Relaxed structures: R-3m Bi4Se3(0001) on P21/c XeF3(10-1)

4 cells of Bi4Se3(0001) on 1 of XeF3(10-1), with [10-10] along [010]; the film is strained by +0.6% and −2.6% in the plane and +2.0% along its normal. The learned potential PET-MAD placed the film on the substrate, for up to three pairs of terminations. DFT then relaxed up to 6 Å on each side of the interface, with the rest of the substrate held and the rest of the film rigid, and the same atoms of each slab alone.

The interface (16 Bi, 54 F, 12 Se and 18 Xe atoms), relaxed in r2SCAN+rVV10:
100
Lattice="7.2131 0 0 0 8.5985 0 0 0 48" pbc="T T F"
F 4.309 8.28 7.112
F 2.807 5.882 7.225
F 4.903 4.331 8.512
Xe 3.604 7.118 8.543
Xe 3.554 2.836 8.632
F 2.232 1.31 8.728
F 0.636 7.8 9.341
F 6.485 1.696 9.39
F 4.358 8.363 9.889
F 2.901 5.974 9.995
Xe 7.209 0.459 10.744
F 5.857 6.235 10.666
Xe 0.018 4.758 10.82
F 1.393 3.278 10.98
F 4.329 3.582 11.748
F 2.963 1.132 11.802
F 0.736 7.854 12.124
F 6.556 1.682 12.157
F 4.996 8.178 13.104
Xe 3.607 2.412 13.169
F 2.217 5.244 13.235
Xe 3.607 6.711 13.169
F 6.51 5.696 13.988
F 0.629 3.217 14.069
F 4.236 3.718 14.51
F 2.904 1.24 14.591
F 5.824 1.692 15.344
Xe 0 0.225 15.409
Xe 0 4.524 15.409
F 1.39 7.356 15.474
F 4.309 7.808 16.227
F 2.977 5.329 16.308
F 6.584 5.83 16.749
F 0.703 3.352 16.83
Xe 3.607 2.337 17.648
F 4.996 3.804 17.583
Xe 3.607 6.636 17.648
F 2.217 0.869 17.713
F 6.51 1.321 18.466
F 0.629 7.442 18.547
F 4.236 7.943 18.988
F 2.904 5.464 19.069
F 5.824 5.916 19.822
Xe 0 0.15 19.888
Xe 0 4.449 19.888
F 1.39 2.982 19.953
F 4.309 3.434 20.706
F 2.977 0.955 20.787
F 6.584 1.456 21.228
F 0.703 7.576 21.309
F 5.004 8 21.953
Xe 3.583 2.258 22.117
Xe 3.639 6.526 22.068
F 2.273 5.053 22.194
F 0.517 2.966 23.193
F 2.847 1.042 23.467
F 6.437 5.393 23.531
F 4.158 3.49 23.553
F 1.341 7.025 24.245
F 5.765 1.326 24.263
Xe 7.173 8.473 24.27
Xe 7.157 4.031 24.76
F 4.575 7.447 25.282
Xe 3.568 5.824 25.862
F 0.54 2.585 25.952
F 2.506 4.173 26.303
F 6.733 5.167 26.319
Xe 3.644 1.463 26.554
F 2.258 8.59 26.552
F 4.982 2.989 26.66
F 4.537 7.633 28.328
F 1.812 5.58 28.504
Bi 6.517 1.649 29.194
Bi 2.663 3.856 29.459
Bi 6.283 5.854 29.533
Bi 2.843 7.884 29.627
Bi 4.458 1.217 31.343
Bi 0.291 3.623 31.266
Bi 7.08 8.171 31.329
Bi 3.937 5.699 31.446
Se 1.294 1.351 34.225
Se 4.882 3.493 34.243
Se 1.267 5.657 34.225
Se 4.871 7.783 34.271
Bi 6.056 1.345 35.769
Bi 2.449 3.495 35.769
Bi 6.056 5.645 35.769
Bi 2.449 7.794 35.769
Se 3.621 1.346 37.61
Se 0.015 3.495 37.61
Se 3.621 5.645 37.61
Se 0.015 7.795 37.61
Bi 1.185 1.344 39.528
Bi 4.792 3.494 39.528
Bi 1.185 5.643 39.528
Bi 4.792 7.793 39.528
Se 5.974 1.342 41.015
Se 2.368 3.492 41.015
Se 5.974 5.642 41.015
Se 2.368 7.791 41.015

The slab of P21/c XeF3(10-1) alone (54 F and 18 Xe atoms), relaxed in r2SCAN+rVV10:
72
Lattice="7.2131 0 0 0 8.5985 0 0 0 34.56" pbc="T T F"
F 4.309 8.28 6.732
F 2.807 5.882 6.844
F 4.903 4.331 8.132
Xe 3.604 7.118 8.162
F 2.232 1.31 8.348
Xe 3.554 2.836 8.252
F 6.485 1.696 9.01
F 0.636 7.8 8.961
F 4.358 8.363 9.509
F 2.901 5.974 9.615
F 5.857 6.235 10.286
Xe 7.209 0.459 10.364
Xe 0.018 4.758 10.44
F 1.393 3.278 10.6
F 2.963 1.132 11.422
F 4.329 3.582 11.368
F 0.736 7.854 11.744
F 6.556 1.682 11.776
F 4.996 8.178 12.724
Xe 3.607 2.412 12.789
Xe 3.607 6.711 12.789
F 2.217 5.244 12.855
F 6.51 5.696 13.608
F 0.629 3.217 13.688
F 4.236 3.718 14.129
F 2.904 1.24 14.21
Xe 0 0.225 15.029
F 5.824 1.692 14.963
Xe 0 4.524 15.029
F 1.39 7.356 15.094
F 4.309 7.808 15.847
F 2.977 5.329 15.928
F 0.703 3.352 16.45
F 6.584 5.83 16.369
F 4.996 3.804 17.203
F 2.217 0.869 17.333
Xe 3.607 2.337 17.268
Xe 3.607 6.636 17.268
F 6.51 1.321 18.086
F 0.629 7.442 18.167
F 4.236 7.943 18.608
F 2.904 5.464 18.689
F 5.824 5.916 19.442
Xe 0 0.15 19.507
Xe 0 4.449 19.507
F 1.39 2.982 19.573
F 4.309 3.434 20.326
F 2.977 0.955 20.407
F 6.584 1.456 20.848
F 0.703 7.576 20.928
Xe 3.628 2.245 21.738
F 5.002 7.991 21.721
Xe 3.623 6.523 21.801
F 2.24 5.062 21.876
F 0.603 3.001 22.722
F 6.527 5.461 22.767
F 2.931 1.068 23.147
F 4.295 3.502 23.094
F 5.844 1.388 23.976
Xe 0.035 4.243 24.134
Xe 0.025 8.536 24.067
F 1.415 7.083 24.161
F 2.954 4.936 25.011
F 4.352 7.357 24.988
F 0.752 2.995 25.46
F 6.702 5.498 25.55
Xe 3.691 1.875 26.311
F 5.024 3.378 26.267
F 2.348 0.381 26.358
Xe 3.626 6.177 26.387
F 2.906 4.992 27.763
F 4.317 7.389 27.754

The strained slab of R-3m Bi4Se3(0001) alone (16 Bi and 12 Se atoms), relaxed in r2SCAN+rVV10:
28
Lattice="7.2131 0 0 0 8.5985 0 0 0 25.6" pbc="T T F"
Bi 6.135 1.33 7.222
Bi 2.528 3.48 7.222
Bi 6.135 5.629 7.222
Bi 2.528 7.779 7.222
Bi 3.702 1.33 8.956
Bi 0.095 3.48 8.956
Bi 3.702 5.629 8.956
Bi 0.095 7.779 8.956
Se 1.24 1.331 11.626
Se 4.846 3.481 11.626
Se 1.24 5.631 11.626
Se 4.846 7.78 11.626
Bi 6.022 1.331 13.16
Bi 2.416 3.481 13.16
Bi 6.022 5.63 13.16
Bi 2.416 7.78 13.16
Se 3.588 1.331 15.002
Se 7.195 3.481 15.002
Se 3.588 5.631 15.002
Se 7.195 7.78 15.002
Bi 1.152 1.33 16.919
Bi 4.759 3.479 16.919
Bi 1.152 5.629 16.919
Bi 4.759 7.779 16.919
Se 5.941 1.328 18.407
Se 2.334 3.478 18.407
Se 5.941 5.627 18.407
Se 2.334 7.777 18.407

The interface (16 Bi, 54 F, 12 Se and 18 Xe atoms), relaxed in r2SCAN+rVV10:
100
Lattice="7.2131 0 0 0 8.5985 0 0 0 48" pbc="T T F"
F 4.309 8.28 7.08
F 2.807 5.882 7.192
F 4.903 4.331 8.479
Xe 3.604 7.118 8.51
Xe 3.554 2.836 8.6
F 2.232 1.31 8.696
F 0.636 7.8 9.309
F 6.485 1.696 9.358
F 4.358 8.363 9.857
F 2.901 5.974 9.963
F 5.857 6.235 10.633
Xe 7.209 0.459 10.711
Xe 0.018 4.758 10.788
F 1.393 3.278 10.948
F 4.329 3.582 11.716
F 2.963 1.132 11.77
F 6.556 1.682 12.124
F 0.736 7.854 12.092
Xe 3.607 2.412 13.137
Xe 3.607 6.711 13.137
F 4.996 8.178 13.072
F 2.217 5.244 13.202
F 0.629 3.217 14.036
F 6.51 5.696 13.956
F 4.236 3.718 14.477
F 2.904 1.24 14.558
F 5.824 1.692 15.311
Xe 0 0.225 15.377
Xe 0 4.524 15.377
F 1.39 7.356 15.442
F 4.309 7.808 16.195
F 2.977 5.329 16.276
F 6.584 5.83 16.717
F 0.703 3.352 16.798
Xe 3.607 2.337 17.616
F 4.996 3.804 17.551
Xe 3.607 6.636 17.616
F 2.217 0.869 17.681
F 6.51 1.321 18.434
F 0.629 7.442 18.515
F 2.904 5.464 19.037
F 4.236 7.943 18.956
F 5.824 5.916 19.79
Xe 0 0.15 19.855
F 1.39 2.982 19.921
Xe 0 4.449 19.855
F 4.309 3.434 20.674
F 2.977 0.955 20.755
F 6.584 1.456 21.195
F 0.703 7.576 21.276
F 5.009 8.014 22.017
Xe 3.63 2.248 22.083
F 2.248 5.079 22.144
Xe 3.628 6.546 22.073
F 0.585 3.087 23.041
F 6.522 5.568 23.088
F 4.312 3.517 23.419
F 2.943 1.082 23.515
F 5.867 1.469 24.297
Xe 0.052 0.021 24.365
Xe 0.042 4.349 24.444
F 1.444 7.167 24.444
F 2.983 5.085 25.128
F 4.371 7.494 25.14
F 0.771 3.11 25.78
F 6.747 5.625 25.86
Xe 3.637 6.307 26.526
F 2.362 0.541 26.645
Xe 3.714 2.029 26.581
F 5.067 3.521 26.55
F 2.866 5.069 27.848
F 4.377 7.539 27.875
Se 5.457 0.903 29.909
Se 1.809 2.985 29.883
Se 5.48 5.144 29.88
Se 1.799 7.355 29.886
Bi 3.027 5.167 31.336
Bi 3.013 0.872 31.382
Bi 6.631 3.013 31.403
Bi 6.626 7.307 31.388
Se 0.571 0.857 33.287
Se 4.161 3.039 33.271
Se 0.587 5.188 33.275
Se 4.164 7.295 33.27
Bi 5.361 0.866 35.147
Bi 1.755 3.016 35.147
Bi 5.361 5.165 35.147
Bi 1.755 7.315 35.147
Se 2.924 0.867 36.669
Se 6.53 3.017 36.669
Se 2.924 5.166 36.669
Se 6.53 7.316 36.669
Bi 0.445 0.876 39.336
Bi 4.052 3.025 39.336
Bi 0.445 5.175 39.336
Bi 4.052 7.325 39.336
Bi 5.224 0.876 41.108
Bi 1.618 3.026 41.108
Bi 5.224 5.176 41.108
Bi 1.618 7.325 41.108

The strained slab of R-3m Bi4Se3(0001) alone (16 Bi and 12 Se atoms), relaxed in r2SCAN+rVV10:
28
Lattice="7.2131 0 0 0 8.5985 0 0 0 25.6" pbc="T T F"
Se 5.476 0.856 7.171
Se 1.869 3.006 7.171
Se 5.476 5.155 7.171
Se 1.869 7.305 7.171
Bi 3.062 0.857 8.669
Bi 6.668 3.006 8.669
Bi 3.062 5.156 8.669
Bi 6.668 7.305 8.669
Se 0.605 0.855 10.568
Se 4.212 3.005 10.568
Se 0.605 5.155 10.568
Se 4.212 7.304 10.568
Bi 5.398 0.852 12.443
Bi 1.792 3.002 12.443
Bi 5.398 5.151 12.443
Bi 1.792 7.301 12.443
Se 2.961 0.853 13.965
Se 6.567 3.002 13.965
Se 2.961 5.152 13.965
Se 6.567 7.302 13.965
Bi 0.482 0.861 16.632
Bi 4.088 3.011 16.632
Bi 0.482 5.161 16.632
Bi 4.088 7.31 16.632
Bi 5.261 0.862 18.404
Bi 1.655 3.012 18.404
Bi 5.261 5.161 18.404
Bi 1.655 7.311 18.404
